Relaxed surfaces of KAu4Ga6 (I4/mmm)

Miller indices refer to the conventional cell with roughly a = 4.5 Å, c = 22.7 Å. A slab's termination, or an adsorbate's site, needn't be the most stable one. Unless it was free, the lattice is the bulk crystal's, which may come from another functional.

A (001) slab (8 Au, 12 Ga and 2 K atoms), relaxed in r2SCAN:
22
Lattice="6.2924 0 0 0 6.2924 0 0 0 26.921" pbc="T T F"
K 0 0 7.82
Au 3.146 0 9.341
Au 0 3.146 9.345
Ga 1.605 1.604 10.518
Ga 4.687 1.604 10.518
Ga 1.605 4.689 10.518
Ga 4.687 4.689 10.518
Au 0 0 11.959
Au 3.146 3.146 12.026
Ga 1.553 1.573 13.46
Ga 4.739 1.573 13.46
Ga 1.553 4.719 13.46
Ga 4.739 4.719 13.46
Au 3.146 0 14.895
Au 0 3.146 14.962
Ga 1.605 1.543 16.403
Ga 4.687 1.543 16.403
Ga 1.605 4.75 16.403
Ga 4.687 4.75 16.403
Au 0 0 17.576
Au 3.146 3.146 17.58
K 0 3.146 19.101

A (001) slab (4 Au, 6 Ga and 1 K atoms), relaxed in r2SCAN with the first 6 atoms held:
11
Lattice="4.4494 0 0 0 4.4494 0 0 0 25.5081" pbc="T T F"
Ga 2.225 0 10.54
Ga 0 2.225 10.54
Au 0 0 12.004
Ga 2.225 0 13.46
Ga 0 2.225 13.46
Au 2.225 2.225 14.917
K 0 0 7.8
Au 2.225 2.225 9.29
Ga 2.225 0 16.389
Ga 0 2.225 16.389
Au 0 0 17.557

A (105) slab (16 Au, 24 Ga and 4 K atoms), relaxed in r2SCAN:
44
Lattice="4.4494 0 0 -2.2247 15.8998 0 0 0 27.5944" pbc="T T F"
Ga 2.22 2.277 7.798
Ga -0.005 5.71 8.432
Au -0.001 15.698 8.563
Ga 2.225 9.299 8.703
K 2.226 12.896 8.694
Au -0.006 3.178 8.84
Ga -0.001 0.598 9.382
Au 2.22 6.765 9.357
Au 0.001 10.255 9.603
Ga 2.22 4.154 9.936
Ga -0.004 7.769 10.318
Ga 0.003 14.788 10.959
Ga 0.003 2.55 11.469
Au 0.001 12.299 11.461
Ga 2.225 6.128 11.935
Au 2.229 15.842 11.965
K 2.224 9.706 12.198
Ga 2.226 13.227 12.418
Au 2.228 3.539 12.553
Au 0 7.072 12.826
Ga 2.228 0.946 13.038
Ga 0.003 4.562 13.584
Ga -0.003 11.674 14.01
Ga 2.221 15.29 14.556
Au 0 9.164 14.768
Au 2.222 12.697 15.041
Ga 2.224 3.009 15.176
K 2.225 6.53 15.397
Au 2.221 0.394 15.629
Ga 2.224 10.107 15.66
Au -0.001 3.937 16.134
Ga -0.003 13.686 16.125
Ga -0.003 1.447 16.636
Ga 0.004 8.466 17.277
Ga 2.23 12.081 17.659
Au -0.001 5.981 17.992
Au 2.23 9.471 18.238
Ga 0.001 15.637 18.212
Au 0.006 13.058 18.755
K 2.224 3.339 18.901
Ga 2.225 6.937 18.891
Au 0.001 0.537 19.032
Ga 0.005 10.526 19.162
Ga 2.229 13.958 19.796

A (103) slab (24 Au, 36 Ga and 6 K atoms), relaxed in r2SCAN:
66
Lattice="8.8988 0 0 -2.2247 13.1763 0 0 0 27.0691" pbc="T T F"
K 0.013 0.164 7.558
Ga 6.692 9.749 8.363
Ga 2.245 9.789 8.371
Ga 0.005 6.091 8.935
Ga 4.46 6.109 8.953
Au 0.011 10.912 9.023
Au 4.48 10.919 9.024
Ga 2.27 2.512 9.112
Ga 6.644 2.515 9.125
Au 2.228 7.387 9.558
Au 6.685 7.406 9.569
Au 0.007 3.671 9.839
Au 4.455 3.707 9.885
Ga 0.013 8.609 10.222
Ga 4.449 8.613 10.216
Au 2.232 0.197 10.281
Au 6.688 0.202 10.289
Ga 2.221 4.936 10.668
Ga 6.69 4.95 10.658
Ga 0.014 1.303 11.033
Ga 4.457 1.302 10.99
K 2.232 10.98 11.613
K 6.677 10.968 11.623
Ga 2.225 7.396 12.202
Ga 6.678 7.394 12.211
Ga 0.005 3.783 12.526
Ga 4.451 3.783 12.553
Au 0.002 8.528 12.837
Au 4.45 8.524 12.831
Ga 2.231 0.182 12.909
Ga 6.666 0.188 12.917
Au 2.221 5.009 13.356
Au 6.683 5.003 13.355
Au 0.003 1.406 13.713
Au 4.44 1.412 13.714
Ga -0.006 6.233 14.16
Ga 4.457 6.227 14.153
Au -0.002 11.064 14.232
Au 4.449 11.068 14.238
Ga 2.22 2.633 14.543
Ga 6.673 2.632 14.516
Ga 2.221 12.197 14.858
Ga 6.673 12.196 14.867
K 2.222 8.623 15.446
K 6.666 8.612 15.457
Ga 2.211 5.112 16.036
Ga 6.666 5.113 16.079
Ga 0.003 1.479 16.401
Ga 4.433 1.465 16.411
Au -0.007 6.218 16.788
Au 4.436 6.213 16.78
Ga -0.013 10.983 16.848
Ga 4.45 10.979 16.853
Au 2.217 2.745 17.23
Au 6.668 2.708 17.185
Au 2.214 12.186 17.5
Au 6.671 12.204 17.512
Ga 4.48 3.9 17.944
Ga -0.045 3.903 17.957
Au -0.011 8.68 18.046
Au 4.418 8.672 18.045
Ga 2.22 0.324 18.134
Ga 6.664 0.306 18.116
Ga 2.207 9.843 18.706
Ga 6.653 9.803 18.698
K 2.211 6.251 19.512

A (104) slab (24 Au, 36 Ga and 6 K atoms), relaxed in r2SCAN with the first 29 atoms held:
66
Lattice="4.4494 0 0 0 28.8624 0 0 0 26.1673" pbc="T T F"
Ga 0 3.1 11.332
K 2.225 10.316 11.332
Ga 2.225 13.86 11.283
Ga 0 17.531 11.332
Ga 2.225 28.292 11.283
Ga 2.225 6.771 11.382
Ga 2.225 21.202 11.382
Au 0 0.581 12.185
Au 2.225 4.247 12.231
Au 0 7.832 12.212
Au 2.225 25.859 12.203
Ga 0 12.489 13.034
Ga 0 26.92 13.034
Ga 2.225 1.728 13.084
Ga 0 5.399 13.133
Ga 2.225 16.16 13.084
Ga 0 19.831 13.133
K 0 23.375 13.084
Au 2.225 13.641 13.937
Au 0 10.056 13.955
Au 0 17.306 13.982
Au 2.225 20.891 13.964
Ga 0 0.357 14.835
K 2.225 7.572 14.835
Ga 2.225 11.117 14.786
Ga 0 14.788 14.835
Ga 2.225 25.548 14.786
Ga 2.225 4.027 14.885
Ga 2.225 18.459 14.885
Ga 2.225 2.463 7.671
Ga 2.225 9.72 7.91
Ga 0 5.994 7.987
Au 0 3.506 8.632
Au 0 10.704 8.745
Au 2.225 0.108 8.802
Au 2.225 7.193 8.774
K 0 26.182 9.348
Ga 0 1.01 9.493
Ga 2.225 4.619 9.566
Ga 0 8.271 9.627
Ga 0 15.286 9.564
Ga 2.225 18.883 9.718
Ga 0 22.561 9.688
Au 0 12.875 10.442
Au 2.225 16.384 10.422
Au 0 20.076 10.513
Au 2.225 23.645 10.513
Au 2.225 23.107 15.662
Au 0 26.672 15.656
Au 2.225 1.511 15.758
Au 0 4.994 15.761
Ga 2.225 27.871 16.438
Ga 0 24.191 16.488
Ga 0 9.626 16.551
Ga 2.225 13.265 16.598
Ga 0 2.53 16.664
Ga 0 16.882 16.677
K 0 20.573 16.809
Au 2.225 10.713 17.403
Au 2.225 17.786 17.361
Au 0 7.189 17.471
Au 0 14.384 17.532
Ga 0 11.902 18.182
Ga 2.225 8.24 18.259
K 2.225 4.632 18.431
Ga 2.225 15.426 18.469
